Relaxed structures: I41/amd Sn(101) on Pm-3n Nb3Au(110)

4 cells of Sn(101) on 2 of Nb3Au(110), with [13-1] along [1-11]; the film is strained by +2.5% and −3.8% in the plane and +1.2% along its normal. The learned potential PET-MAD placed the film on the substrate, for up to three pairs of terminations. DFT then relaxed up to 6 Å on each side of the interface, with the rest of the substrate held and the rest of the film rigid, and the same atoms of each slab alone.

The interface (Au16Nb48Sn40), relaxed in r2SCAN+rVV10:
104
Lattice="5.2034 7.3587 0 -5.2034 7.3587 0 0 0 40.32" pbc="T T F"
Nb 0.01 2.635 6.729
Nb -2.594 8.391 6.729
Nb 2.609 8.391 6.729
Nb 0.01 9.994 6.729
Au -2.597 3.74 7.393
Au 2.607 3.74 7.393
Au 0.005 7.292 7.395
Au 0.005 14.651 7.395
Nb 0.004 4.543 8.304
Nb -2.599 6.494 8.302
Nb 2.604 6.494 8.302
Nb 0.004 11.902 8.304
Nb -1.295 1.84 9.243
Nb -3.898 9.198 9.245
Nb -1.295 9.198 9.243
Nb 1.306 9.198 9.245
Nb -2.597 4.645 10.093
Nb 2.606 4.645 10.093
Nb 0.001 6.391 10.098
Nb 0.001 13.75 10.098
Au 0.004 3.677 11.056
Au -2.601 7.359 11.055
Au 2.602 7.359 11.055
Au 0.004 11.035 11.056
Nb 0 0.92 11.964
Nb 0 8.278 11.964
Nb -2.602 10.118 11.964
Nb 2.602 10.118 11.964
Nb -3.903 5.519 12.884
Nb -1.301 5.519 12.884
Nb 1.301 5.519 12.884
Nb 3.902 5.519 12.884
Nb 0 2.76 13.804
Nb -2.602 8.278 13.804
Nb 2.602 8.278 13.804
Nb 0 10.118 13.804
Au 0 0 14.724
Au -2.602 3.679 14.724
Au 2.602 3.679 14.724
Au 0 7.359 14.724
Nb -0.011 4.625 15.597
Nb -2.592 6.432 15.633
Nb 2.602 6.416 15.613
Nb 0.002 11.997 15.61
Nb -3.894 9.195 16.557
Nb -1.29 9.196 16.57
Nb 1.298 9.202 16.569
Nb 3.903 9.196 16.568
Nb -2.61 4.546 17.506
Nb 2.605 4.555 17.5
Nb 0.006 6.458 17.521
Nb 0.012 13.828 17.516
Au 0.015 3.65 18.284
Au -2.602 7.387 18.328
Au 2.604 7.369 18.304
Au -0.007 11.03 18.304
Nb -0.007 0.888 19.366
Nb 0.026 8.279 19.389
Nb 2.606 10.139 19.441
Nb -2.596 10.184 19.433
Nb -1.29 5.506 20.016
Nb 1.288 5.536 20.099
Nb 1.316 12.837 20.099
Nb -1.3 12.877 20.095
Sn 0.021 3.06 21.181
Sn -2.631 7.976 21.176
Sn 2.678 7.951 21.213
Sn -0.069 10.414 21.222
Sn -2.58 4.084 22.308
Sn -0.082 6.935 22.312
Sn 0.135 14.132 22.397
Sn 2.473 4.371 22.459
Sn 0.581 2.042 24.082
Sn -0.507 10.769 24.238
Sn 2.06 7.462 24.351
Sn -1.796 5.776 24.612
Sn 2.191 10.253 25.223
Sn 0.852 4.791 25.323
Sn -0.558 13.588 25.282
Sn -2.013 8.592 25.357
Sn -0.8 2.202 27.164
Sn -3.402 5.881 27.164
Sn 0.501 7.721 27.164
Sn -2.101 11.4 27.164
Sn -0.64 5.079 28.079
Sn 3.262 6.919 28.079
Sn -3.242 8.758 28.079
Sn 0.66 10.598 28.079
Sn 1.629 4.521 29.963
Sn -0.972 8.2 29.963
Sn 2.93 10.04 29.963
Sn 0.328 13.719 29.963
Sn 0.493 1.887 30.954
Sn -2.109 5.566 30.954
Sn 1.793 7.406 30.954
Sn -0.808 11.085 30.954
Sn 0.313 4.921 32.753
Sn 4.216 6.761 32.753
Sn -2.288 8.601 32.753
Sn 1.614 10.44 32.753
Sn -0.874 2.29 33.673
Sn -3.475 5.969 33.673
Sn 0.427 7.809 33.673
Sn -2.174 11.488 33.673

The strained slab of I41/amd Sn(101) alone (Sn40), relaxed in r2SCAN+rVV10:
40
Lattice="5.2034 7.3587 0 -5.2034 7.3587 0 0 0 25.6" pbc="T T F"
Sn -0.447 5.155 6.828
Sn 3.455 6.995 6.827
Sn -3.047 8.835 6.832
Sn 0.856 10.674 6.831
Sn -1.659 2.53 7.669
Sn 2.242 4.371 7.669
Sn -4.263 6.21 7.668
Sn -0.358 8.049 7.668
Sn 0.706 1.898 9.528
Sn -1.896 5.577 9.526
Sn 2.008 7.417 9.526
Sn -0.595 11.096 9.527
Sn 0.899 4.785 10.468
Sn -1.702 8.463 10.467
Sn 2.2 10.303 10.468
Sn -0.401 13.982 10.469
Sn -0.708 2.346 12.344
Sn -3.31 6.025 12.344
Sn 0.593 7.865 12.344
Sn -2.009 11.544 12.344
Sn -0.548 5.223 13.259
Sn 3.354 7.063 13.259
Sn -3.15 8.902 13.259
Sn 0.752 10.742 13.259
Sn 1.721 4.665 15.144
Sn -0.88 8.344 15.144
Sn 3.022 10.184 15.144
Sn 0.42 13.863 15.144
Sn 0.584 2.03 16.134
Sn -2.017 5.71 16.134
Sn 1.885 7.549 16.134
Sn -0.717 11.229 16.134
Sn 0.405 5.065 17.933
Sn 4.308 6.905 17.933
Sn -2.196 8.745 17.933
Sn 1.706 10.584 17.933
Sn -0.782 2.434 18.853
Sn -3.383 6.113 18.853
Sn 0.519 7.953 18.853
Sn -2.082 11.632 18.853

The interface (Au16Nb48Sn40), relaxed in r2SCAN+rVV10:
104
Lattice="5.2034 7.3587 0 -5.2034 7.3587 0 0 0 40.96" pbc="T T F"
Au -0.003 7.283 6.7
Au -0.003 14.642 6.7
Nb 0.008 4.441 7.541
Nb -2.602 6.588 7.5
Nb 2.602 6.588 7.5
Nb 0.008 11.8 7.541
Nb -1.3 1.847 8.467
Nb 1.298 1.841 8.469
Nb -1.3 9.205 8.467
Nb 1.297 9.199 8.469
Nb -2.601 4.619 9.084
Nb 2.602 4.619 9.084
Nb -0.002 6.332 9.262
Nb -0.002 13.69 9.262
Au -2.603 7.32 10.248
Au 2.601 7.32 10.248
Au 0 3.682 10.259
Au 0 11.04 10.259
Nb -0.002 0.894 11.099
Nb -0.002 8.252 11.099
Nb -2.604 10.152 11.067
Nb 2.599 10.152 11.067
Nb -3.903 5.519 12.043
Nb -1.301 5.519 12.043
Nb 1.301 5.519 12.043
Nb 3.902 5.519 12.043
Nb 0 2.76 12.963
Nb -2.602 8.278 12.963
Nb 2.602 8.278 12.963
Nb 0 10.118 12.963
Au 0 0 13.883
Au -2.602 3.679 13.883
Au 2.602 3.679 13.883
Au 0 7.359 13.883
Nb 0 4.599 14.803
Nb -2.602 6.439 14.803
Nb 2.602 6.439 14.803
Nb 0 11.958 14.803
Nb -1.295 1.831 15.712
Nb -3.895 9.189 15.661
Nb -1.302 9.216 15.713
Nb 1.31 9.196 15.679
Nb -2.573 4.603 16.686
Nb 2.644 4.594 16.69
Nb -0.012 6.429 16.665
Nb -0.006 13.786 16.681
Au 0.074 3.641 17.509
Au -2.649 7.4 17.536
Au 2.574 7.364 17.544
Au 0.067 11.027 17.549
Nb -0.009 8.256 18.439
Nb -0.021 0.912 18.47
Nb -2.554 10.108 18.498
Nb 2.644 10.092 18.453
Nb -1.294 5.5 19.208
Nb -1.269 12.88 19.367
Nb 1.324 5.496 19.471
Nb -3.907 5.578 19.522
Nb 0.152 2.834 20.232
Nb 0.114 10.091 20.236
Nb -2.657 8.255 20.301
Nb 2.525 8.261 20.283
Au -2.416 3.66 21.133
Sn -0.114 7.342 21.185
Au -2.459 11.03 21.225
Sn -0.099 0.182 21.288
Sn -0.026 11.96 22.343
Sn -2.554 6.193 22.439
Sn 2.559 6.288 22.461
Sn -0.039 4.427 22.614
Sn 1.458 9.307 22.958
Sn -3.19 9.182 23.14
Sn -0.8 8.255 24.9
Sn 0.364 13.299 25.008
Sn 1.615 4.731 25.145
Sn 3.062 10.113 25.283
Sn 0.46 1.481 25.676
Sn -2.115 5.693 26.033
Sn -1.003 10.931 26.128
Sn 1.763 7.497 26.165
Sn 0.144 4.82 27.893
Sn 4.046 6.659 27.893
Sn -2.458 8.499 27.893
Sn 1.445 10.339 27.893
Sn -0.997 2.178 28.808
Sn -3.599 5.857 28.808
Sn 0.304 7.697 28.808
Sn -2.298 11.376 28.808
Sn -1.329 5.299 30.692
Sn 2.573 7.138 30.692
Sn -3.931 8.978 30.692
Sn -0.028 10.818 30.692
Sn 1.437 4.504 31.683
Sn -1.165 8.184 31.683
Sn 2.737 10.023 31.683
Sn 0.136 13.703 31.683
Sn -0.043 2.02 33.482
Sn -2.645 5.699 33.482
Sn 1.257 7.539 33.482
Sn -1.344 11.219 33.482
Sn 0.071 4.908 34.402
Sn 3.973 6.747 34.402
Sn -2.531 8.587 34.402
Sn 1.371 10.427 34.402

The interface (Au16Nb48Sn40), relaxed in r2SCAN+rVV10:
104
Lattice="5.2034 7.3587 0 -5.2034 7.3587 0 0 0 40.32" pbc="T T F"
Nb -1.297 1.834 6.597
Nb -3.892 9.195 6.597
Nb -1.297 9.193 6.597
Nb 1.312 9.195 6.597
Nb -2.59 4.609 7.355
Nb 2.613 4.609 7.355
Nb 0.006 6.423 7.353
Nb 0.006 13.782 7.353
Au 0.01 3.734 8.092
Au -2.598 7.295 8.095
Au 2.606 7.295 8.095
Au 0.01 11.092 8.092
Nb 0.005 0.901 9.057
Nb 0.005 8.259 9.057
Nb -2.593 10.134 9.057
Nb 2.61 10.134 9.057
Nb -3.898 5.517 9.995
Nb -1.294 5.516 9.992
Nb 1.306 5.517 9.995
Nb -1.294 12.875 9.992
Nb 0.001 2.775 10.863
Nb -2.602 8.264 10.862
Nb 2.601 8.264 10.862
Nb 0.001 10.134 10.863
Au 0 0 11.818
Au -2.602 3.679 11.818
Au 2.602 3.679 11.818
Au 0 7.359 11.818
Nb 0 4.599 12.738
Nb -2.602 6.439 12.738
Nb 2.602 6.439 12.738
Nb 0 11.958 12.738
Nb -1.301 1.84 13.658
Nb 1.301 1.84 13.658
Nb -1.301 9.198 13.658
Nb 1.301 9.198 13.658
Nb -2.602 4.599 14.577
Nb 2.602 4.599 14.577
Nb 0 6.439 14.577
Nb 0 13.797 14.577
Au 0.012 3.714 15.492
Au -2.606 7.348 15.498
Au 2.587 7.317 15.495
Au 0.002 11.049 15.472
Nb -0.035 0.982 16.362
Nb 0.017 8.303 16.39
Nb 2.614 10.046 16.369
Nb -2.614 10.093 16.397
Nb 3.883 5.529 17.348
Nb -1.295 5.49 17.363
Nb 1.294 5.513 17.429
Nb 1.297 12.876 17.366
Nb 2.551 8.237 18.24
Nb -2.616 8.258 18.181
Nb -0.018 10.186 18.155
Nb 0.054 2.845 18.259
Au -2.587 3.673 19.029
Au 5.173 7.351 19.016
Au -0.066 7.291 19.106
Au -2.553 11.099 19.117
Nb -2.66 6.342 20.05
Nb 0.025 12.012 20.12
Nb 2.572 6.455 20.308
Nb 0.02 4.552 20.458
Sn -1.268 1.837 20.799
Sn 0.817 9.323 20.792
Sn -3.366 9.109 20.897
Sn -0.513 6.946 21.931
Sn -2.164 11.531 22.02
Sn 0.253 14.132 21.987
Sn -2.682 4.269 22.057
Sn 2.334 7.411 23.104
Sn 0.468 4.084 23.65
Sn -1.569 8.107 24.465
Sn 1.881 10.052 24.556
Sn -0.53 13.688 24.763
Sn -1.953 10.991 25.144
Sn -0.558 1.91 25.437
Sn -3.002 5.687 25.421
Sn 0.691 6.547 25.459
Sn -0.851 4.704 27.314
Sn 3.052 6.544 27.314
Sn -3.453 8.384 27.314
Sn 0.45 10.223 27.314
Sn 1.911 3.902 28.229
Sn -0.691 7.582 28.229
Sn 3.211 9.421 28.229
Sn 0.61 13.101 28.229
Sn 0.278 1.504 30.114
Sn -2.324 5.184 30.114
Sn 1.579 7.023 30.114
Sn -1.023 10.703 30.114
Sn 0.442 4.389 31.104
Sn 4.344 6.229 31.104
Sn -2.16 8.068 31.104
Sn 1.743 9.908 31.104
Sn -1.038 1.905 32.903
Sn -3.64 5.584 32.903
Sn 0.263 7.424 32.903
Sn -2.339 11.103 32.903
Sn -0.924 4.793 33.823
Sn 2.978 6.632 33.823
Sn -3.526 8.472 33.823
Sn 0.377 10.312 33.823
